Relaxed crystal structures

Li4CaN2 (I41/amd), relaxed in r2SCAN:
{"group": "I4_1/amd", "origin": 2, "cell": {"a": 3.746, "c": 25.427}, "sites": [["Li", "8e", 0, 0.25, 0.3089], ["Li", "8e", 0, 0.25, 0.7713], ["Ca", "4a", 0, 0.75, 0.125], ["N", "8e", 0, 0.25, 0.0605]]}

LiCa4Sb2N (I-4m2), relaxed in r2SCAN:
{"group": "I-4m2", "cell": {"a": 4.824, "c": 16.297}, "sites": [["N", "2a", 0, 0, 0], ["Ca", "4f", 0, 0.5, -0.0006], ["Ca", "4e", 0, 0, 0.1458], ["Sb", "4e", 0, 0, 0.3538], ["Li", "2c", 0, 0.5, 0.25]]}

Ca3SbN (P63/mmc), relaxed in r2SCAN:
{"group": "P6_3/mmc", "cell": {"a": 6.858, "c": 44.994}, "sites": [["Sb", "2a", 0, 0, 0], ["Sb", "4f", "1/3", "2/3", 0.0622], ["Sb", "4f", "1/3", "2/3", 0.8759], ["Sb", "4e", 0, 0, 0.1882], ["Sb", "2c", "1/3", "2/3", 0.25], ["N", "4f", "1/3", "2/3", 0.9689], ["N", "4e", 0, 0, 0.0934], ["N", "4f", "1/3", "2/3", 0.1552], ["N", "4f", "1/3", "2/3", 0.7844], ["Ca", "6g", 0.5, 0, 0], ["Ca", "12k", 0.8333, 0.6666, 0.0622], ["Ca", "12k", 0.1667, 0.3334, 0.1244], ["Ca", "12k", 0.4998, 0.9996, 0.1863], ["Ca", "6h", 0.8191, 0.6382, 0.25]]}

Ca3SbN (R-3m), relaxed in r2SCAN:
{"group": "R-3m", "cell": {"a": 6.869, "c": 25.995}, "sites": [["Sb", "3a", 0, 0, 0], ["Sb", "6c", 0, 0, 0.2194], ["N", "3b", 0, 0, 0.5], ["N", "6c", 0, 0, 0.383], ["Ca", "9e", 0.5, 0, 0], ["Ca", "18h", 0.1808, 0.8192, 0.1097]]}

Li3Ca3As2N (P31m), relaxed in r2SCAN:
{"group": "P31m", "cell": {"a": 6.762, "c": 4.263}, "sites": [["Ca", "3c", 0.6464, 0, 0.5], ["Li", "3c", 0.2421, 0, 0.0496], ["As", "2b", "1/3", "2/3", -0.0014], ["N", "1a", 0, 0, 0.354]]}
